Relaxed structures: F-43m AlSb(110) on Pnma YAlO3(001)

3 cells of AlSb(110) on 2 of YAlO3(001), with [1-1-2] along [010]; the film is strained by −0.6% and −2.5% in the plane and +1.2% along its normal. The learned potential PET-MAD placed the film on the substrate, for up to three pairs of terminations. DFT then relaxed up to 6 Å on each side of the interface, with the rest of the substrate held and the rest of the film rigid, and the same atoms of each slab alone.

The interface (61 Al, 84 O, 33 Sb and 28 Y atoms), relaxed in r2SCAN+rVV10:
206
Lattice="0 7.3587 0 -10.6164 0 0 0 0 56" pbc="T T F"
O -8.899 0.129 7.302
O -3.591 0.129 7.302
O -8.899 3.551 7.3
O -3.59 3.551 7.3
O -10.599 5.519 7.841
O -5.291 5.519 7.841
Y -7.851 1.843 8.137
Y -2.543 1.843 8.137
Y -8.189 5.521 8.108
Y -2.881 5.521 8.108
O -5.518 1.84 8.334
O -0.21 1.84 8.334
Al -10.458 3.725 8.264
Al -5.15 3.725 8.264
Al -10.459 7.313 8.265
Al -5.151 7.313 8.265
O -6.829 3.954 9.226
O -1.521 3.954 9.226
O -6.828 7.083 9.228
O -1.52 7.083 9.228
O -9.535 3.957 9.817
O -4.227 3.957 9.817
O -9.534 7.078 9.816
O -4.226 7.078 9.816
O -8.104 1.839 10.349
O -2.796 1.839 10.349
Y -5.6 5.519 10.695
Y -0.292 5.519 10.695
Al -7.952 0.001 10.781
Al -2.644 0.001 10.781
Y -10.363 1.84 10.835
Y -5.055 1.84 10.835
Al -7.952 3.677 10.781
Al -2.644 3.677 10.781
O -7.826 5.518 11.207
O -2.518 5.518 11.207
O -6.411 0.337 11.853
O -1.103 0.337 11.853
O -6.411 3.342 11.853
O -1.103 3.342 11.853
O -9.051 0.328 12.324
O -3.743 0.328 12.324
O -9.051 3.351 12.324
O -3.743 3.351 12.324
O -10.505 5.519 12.938
O -5.197 5.519 12.938
Y -7.686 1.84 13.307
Y -2.378 1.84 13.307
Al -5.308 0 13.368
Al 0 0 13.368
Al -5.308 3.679 13.368
Al 0 3.679 13.368
Y -8.239 5.519 13.429
Y -2.93 5.519 13.429
O -5.419 1.84 13.797
O -0.111 1.84 13.797
O -6.864 4.001 14.434
O -1.556 4.001 14.434
O -6.864 7.037 14.434
O -1.556 7.037 14.434
O -9.518 4.001 14.886
O -4.21 4.001 14.886
O -9.518 7.037 14.886
O -4.21 7.037 14.886
O -8.073 1.84 15.522
O -2.765 1.84 15.522
Y -5.585 5.519 15.891
Y -0.276 5.519 15.891
Al -7.962 0 15.952
Al -2.654 0 15.952
Y -10.34 1.84 16.013
Y -5.032 1.84 16.013
Al -7.962 3.679 15.952
Al -2.654 3.679 15.952
O -7.851 5.519 16.381
O -2.543 5.519 16.381
O -6.406 0.322 17.018
O -1.098 0.322 17.018
O -6.406 3.357 17.018
O -1.098 3.357 17.018
O -9.06 0.322 17.47
O -3.752 0.322 17.47
O -9.06 3.357 17.47
O -3.752 3.357 17.47
O -10.505 5.519 18.107
O -5.197 5.519 18.107
Al -5.308 0 18.536
Al 0 0 18.536
Y -7.686 1.84 18.475
Y -2.378 1.84 18.475
Al -5.308 3.679 18.536
Al 0 3.679 18.536
Y -8.239 5.519 18.597
Y -2.93 5.519 18.597
O -5.419 1.84 18.965
O -0.111 1.84 18.965
O -6.837 3.999 19.642
O -1.575 4.002 19.571
O -6.873 7.023 19.566
O -1.572 7.041 19.593
O -9.503 4.01 20.042
O -4.211 3.994 20.082
O -9.512 7.038 20.071
O -4.21 7.05 20.068
O -8.047 1.838 20.667
O -2.814 1.846 20.709
Y -0.269 5.503 21.037
Al -7.939 0.024 21.122
Al -2.675 0.024 21.135
Y -5.06 1.885 21.145
Al -2.632 3.667 21.107
Y -5.583 5.542 21.058
Y -10.309 1.853 21.218
Al -7.956 3.658 21.167
O -2.569 5.522 21.533
O -7.826 5.527 21.57
O -6.321 0.286 22.015
O -1.125 0.278 22.134
O -1.062 3.399 22.079
O -6.408 3.424 22.281
O -9.053 3.31 22.603
O -9.032 0.294 22.696
O -3.806 0.394 22.786
O -3.758 3.372 22.756
O -10.411 5.556 23.284
O -5.131 5.547 23.403
Al -5.49 0.082 23.581
Al -0.113 7.33 23.619
Al -10.599 3.718 23.742
Al -5.317 3.675 23.657
Y -2.799 5.467 23.708
Y -2.29 1.934 23.79
Y -8.15 5.595 23.776
O -0.025 1.782 23.979
Y -8.271 1.763 24.194
O -5.447 1.921 24.415
O -1.584 3.962 24.525
O -6.971 7.271 24.549
O -1.658 7.078 24.687
O -9.219 3.805 25.029
Al -5.329 1.974 26.275
Sb -6.217 4.42 26.337
Sb -9.545 7.018 26.468
Al -1.526 7.153 26.485
Al -8.904 4.437 26.639
Sb -2.805 2.009 26.773
Sb -6.172 0.723 28.514
Al -5.237 5.626 28.542
Sb -2.589 5.694 28.499
Al -8.771 0.731 28.732
Sb -9.76 3.17 28.749
Al -1.789 3.231 28.793
Al -5.305 1.92 30.765
Sb -6.131 4.437 30.768
Al -1.785 6.841 30.782
Sb -2.667 1.959 30.901
Al -8.783 4.422 30.861
Sb -9.747 6.868 30.854
Al -8.82 0.721 33.022
Sb -6.167 0.752 33.023
Sb -9.706 3.205 33.023
Al -1.742 3.174 33.022
Al -5.281 5.627 33.022
Sb -2.628 5.658 33.023
Al -5.281 1.948 35.228
Sb -2.628 1.979 35.229
Al -8.82 4.401 35.228
Sb -6.167 4.432 35.229
Sb -9.706 6.885 35.229
Al -1.742 6.854 35.228
Al -8.82 0.721 37.435
Sb -6.167 0.752 37.435
Sb -9.706 3.205 37.435
Al -1.742 3.174 37.435
Al -5.281 5.627 37.435
Sb -2.628 5.658 37.435
Al -5.281 1.948 39.641
Sb -2.628 1.979 39.642
Al -8.82 4.401 39.641
Sb -6.167 4.432 39.642
Sb -9.706 6.885 39.642
Al -1.742 6.854 39.641
Al -8.82 0.721 41.847
Sb -6.167 0.752 41.848
Sb -9.706 3.205 41.848
Al -1.742 3.174 41.847
Al -5.281 5.627 41.847
Sb -2.628 5.658 41.848
Al -5.264 1.968 44.023
Al -8.803 4.421 44.023
Al -1.725 6.874 44.023
Sb -2.605 2.006 44.081
Sb -6.143 4.459 44.081
Sb -9.682 6.912 44.081
Sb -6.167 0.748 46.205
Sb -9.706 3.201 46.205
Sb -2.629 5.654 46.205
Al -8.83 0.704 46.362
Al -1.753 3.157 46.362
Al -5.291 5.609 46.362
Al -5.008 2.376 47.903
Al -8.547 4.828 47.903
Al -1.469 7.281 47.903
Sb -2.519 2.175 48.73
Sb -6.058 4.627 48.73
Sb -9.597 7.08 48.73

The strained slab of F-43m AlSb(110) alone (33 Al and 33 Sb atoms), relaxed in r2SCAN+rVV10:
66
Lattice="0 7.3587 0 -10.6164 0 0 0 0 35.84" pbc="T T F"
Sb -2.478 2.202 6.627
Sb -6.019 4.655 6.628
Sb -9.556 7.113 6.626
Al -4.967 2.404 7.451
Al -8.509 4.859 7.452
Al -1.428 7.308 7.452
Al -8.792 0.732 8.995
Al -1.714 3.183 8.993
Al -5.253 5.637 8.995
Sb -6.13 0.776 9.15
Sb -9.668 3.228 9.15
Sb -2.591 5.679 9.151
Al -5.226 1.997 11.333
Sb -2.568 2.033 11.275
Al -8.765 4.45 11.333
Sb -6.107 4.487 11.275
Sb -9.645 6.94 11.275
Al -1.687 6.902 11.333
Al -8.78 0.75 13.506
Sb -6.127 0.781 13.507
Sb -9.666 3.234 13.507
Al -1.703 3.203 13.506
Al -5.242 5.656 13.506
Sb -2.589 5.687 13.507
Al -5.242 1.977 15.713
Sb -2.589 2.008 15.713
Al -8.78 4.43 15.713
Sb -6.127 4.461 15.713
Sb -9.666 6.913 15.713
Al -1.703 6.883 15.713
Al -8.78 0.75 17.919
Sb -6.127 0.781 17.919
Sb -9.666 3.234 17.919
Al -1.703 3.203 17.919
Al -5.242 5.656 17.919
Sb -2.589 5.687 17.919
Al -5.242 1.977 20.125
Sb -2.589 2.008 20.126
Al -8.78 4.43 20.125
Sb -6.127 4.461 20.126
Sb -9.666 6.913 20.126
Al -1.703 6.883 20.125
Al -8.78 0.75 22.331
Sb -6.127 0.781 22.332
Sb -9.666 3.234 22.332
Al -1.703 3.203 22.331
Al -5.242 5.656 22.331
Sb -2.589 5.687 22.332
Al -5.224 1.997 24.507
Al -8.763 4.45 24.507
Al -1.685 6.903 24.507
Sb -2.565 2.035 24.565
Sb -6.104 4.488 24.565
Sb -9.643 6.941 24.565
Sb -6.128 0.777 26.689
Sb -9.667 3.23 26.689
Sb -2.589 5.683 26.689
Al -8.791 0.733 26.846
Al -1.713 3.186 26.846
Al -5.252 5.638 26.846
Al -4.968 2.404 28.387
Al -8.507 4.857 28.387
Al -1.43 7.31 28.387
Sb -2.48 2.203 29.214
Sb -6.019 4.656 29.214
Sb -9.557 7.109 29.214

The interface (61 Al, 84 O, 33 Sb and 28 Y atoms), relaxed in r2SCAN+rVV10:
206
Lattice="0 7.3587 0 -10.6164 0 0 0 0 56" pbc="T T F"
O -7.224 0.106 7.203
O -1.916 0.106 7.203
O -8.912 3.605 7.291
O -3.604 3.605 7.291
O -10.472 5.619 7.803
O -5.163 5.619 7.803
Y -8.159 5.644 8.13
Y -2.851 5.644 8.13
Y -7.856 1.975 8.189
Y -2.548 1.975 8.189
Al -5.666 7.308 8.231
Al -0.358 7.308 8.231
Al -10.424 3.791 8.274
Al -5.116 3.791 8.274
O -5.422 1.831 8.397
O -0.114 1.831 8.397
O -6.816 3.99 9.16
O -1.508 3.99 9.16
O -6.749 6.945 9.585
O -1.44 6.945 9.585
O -9.423 7.127 9.617
O -4.115 7.127 9.617
O -9.529 3.94 9.856
O -4.221 3.94 9.856
O -8.046 1.857 10.417
O -2.738 1.857 10.417
Y -10.365 1.824 10.845
Y -5.057 1.824 10.845
Y -5.52 5.529 10.792
Y -0.212 5.529 10.792
Al -7.955 3.687 10.858
Al -2.647 3.687 10.858
Al -7.955 7.352 10.863
Al -2.647 7.352 10.863
O -7.866 5.495 11.306
O -2.558 5.495 11.306
O -6.384 3.365 11.885
O -1.076 3.365 11.885
O -6.432 0.361 11.984
O -1.124 0.361 11.984
O -9.096 0.319 12.329
O -3.788 0.319 12.329
O -9.049 3.343 12.392
O -3.74 3.343 12.392
O -10.505 5.519 13.01
O -5.197 5.519 13.01
Al -5.308 0 13.44
Al 0 0 13.44
Y -7.686 1.84 13.379
Y -2.378 1.84 13.379
Al -5.308 3.679 13.44
Al 0 3.679 13.44
Y -8.239 5.519 13.5
Y -2.93 5.519 13.5
O -5.419 1.84 13.869
O -0.111 1.84 13.869
O -6.864 4.001 14.506
O -1.556 4.001 14.506
O -6.864 7.037 14.506
O -1.556 7.037 14.506
O -9.518 4.001 14.957
O -4.21 4.001 14.957
O -9.518 7.037 14.957
O -4.21 7.037 14.957
O -8.073 1.84 15.594
O -2.765 1.84 15.594
Al -7.962 0 16.024
Al -2.654 0 16.024
Al -7.962 3.679 16.024
Al -2.654 3.679 16.024
Y -5.585 5.519 15.963
Y -0.276 5.519 15.963
Y -10.34 1.84 16.084
Y -5.032 1.84 16.084
O -7.851 5.519 16.453
O -2.543 5.519 16.453
O -6.406 0.322 17.09
O -1.098 0.322 17.09
O -6.406 3.357 17.09
O -1.098 3.357 17.09
O -9.06 0.322 17.541
O -3.752 0.322 17.541
O -9.06 3.357 17.541
O -3.752 3.357 17.541
O -10.505 5.519 18.178
O -5.197 5.519 18.178
Y -7.686 1.84 18.547
Y -2.378 1.84 18.547
Al -5.308 0 18.608
Al 0 0 18.608
Al -5.308 3.679 18.608
Al 0 3.679 18.608
Y -8.239 5.519 18.669
Y -2.93 5.519 18.669
O -5.419 1.84 19.037
O -0.111 1.84 19.037
O -6.867 3.987 19.626
O -1.57 4.033 19.696
O -6.848 7.059 19.664
O -1.54 7.028 19.75
O -9.54 3.988 20.131
O -9.527 7.028 20.088
O -4.196 7.018 20.128
O -4.211 3.987 20.165
O -8.073 1.849 20.721
O -2.768 1.849 20.773
Y -5.589 5.505 21.125
Al -7.957 0.027 21.155
Y -5.056 1.856 21.237
Al -7.954 3.646 21.151
Y -0.268 5.516 21.162
Al -2.661 7.35 21.243
Y -10.366 1.791 21.263
Al -2.67 3.682 21.251
O -7.86 5.511 21.48
O -2.578 5.503 21.755
O -1.125 3.335 22.229
O -6.353 3.423 22.155
O -6.444 0.25 22.3
O -9.105 0.343 22.534
O -1.155 0.271 22.458
O -3.756 0.413 22.663
O -9.072 3.402 22.716
O -3.776 3.337 22.93
O -5.307 5.577 23.43
O -10.409 5.469 23.455
Al -5.203 0.077 23.651
Al -0.079 3.641 23.658
Y -8.041 5.432 23.655
Al -5.511 3.637 23.831
Al -10.369 7.346 23.801
Y -2.331 1.781 23.919
Y -7.982 1.876 24.038
Y -3.046 5.498 24.042
O -10.561 1.837 24.123
O -5.678 1.734 24.29
O -7.108 3.878 24.626
O -1.485 3.801 24.816
O -8.792 7.051 24.901
O -4.192 7.35 25.164
Al -5.08 1.275 26.152
Sb -1.098 6.825 26.39
Sb -4.306 3.874 26.463
Al -1.689 4.207 26.573
Al -9.051 7.023 26.687
Sb -7.681 1.789 26.996
Sb -4.43 0.369 28.63
Al -5.306 5.234 28.61
Sb -7.978 5.434 28.592
Al -1.827 0.495 28.749
Sb -0.794 2.935 28.712
Al -8.776 2.987 28.96
Al -5.263 1.594 30.853
Sb -4.433 4.104 30.863
Al -1.773 4.134 30.894
Al -8.788 6.557 30.871
Sb -0.83 6.606 30.878
Sb -7.896 1.662 31.016
Al -1.75 0.427 33.099
Sb -4.403 0.458 33.099
Al -8.828 2.88 33.099
Sb -0.864 2.911 33.099
Al -5.289 5.333 33.099
Sb -7.942 5.364 33.099
Sb -7.942 1.684 35.305
Al -5.289 1.654 35.305
Sb -4.403 4.137 35.305
Al -1.75 4.107 35.305
Al -8.828 6.559 35.305
Sb -0.864 6.59 35.305
Al -1.75 0.427 37.511
Sb -4.403 0.458 37.512
Al -8.828 2.88 37.511
Sb -0.864 2.911 37.512
Al -5.289 5.333 37.511
Sb -7.942 5.364 37.512
Sb -7.942 1.684 39.718
Al -5.289 1.654 39.717
Sb -4.403 4.137 39.718
Al -1.75 4.107 39.717
Al -8.828 6.559 39.717
Sb -0.864 6.59 39.718
Al -1.75 0.427 41.923
Sb -4.403 0.458 41.924
Al -8.828 2.88 41.923
Sb -0.864 2.911 41.924
Al -5.289 5.333 41.923
Sb -7.942 5.364 41.924
Al -5.306 1.674 44.099
Al -1.767 4.127 44.099
Al -8.845 6.58 44.099
Sb -7.965 1.712 44.157
Sb -4.426 4.165 44.157
Sb -0.888 6.618 44.157
Sb -4.402 0.454 46.281
Sb -0.864 2.906 46.281
Sb -7.941 5.359 46.281
Al -1.74 0.409 46.438
Al -8.817 2.862 46.438
Al -5.278 5.315 46.438
Al -5.562 2.081 47.98
Al -2.023 4.534 47.98
Al -9.101 6.987 47.98
Sb -8.05 1.88 48.806
Sb -4.512 4.333 48.806
Sb -0.973 6.786 48.806
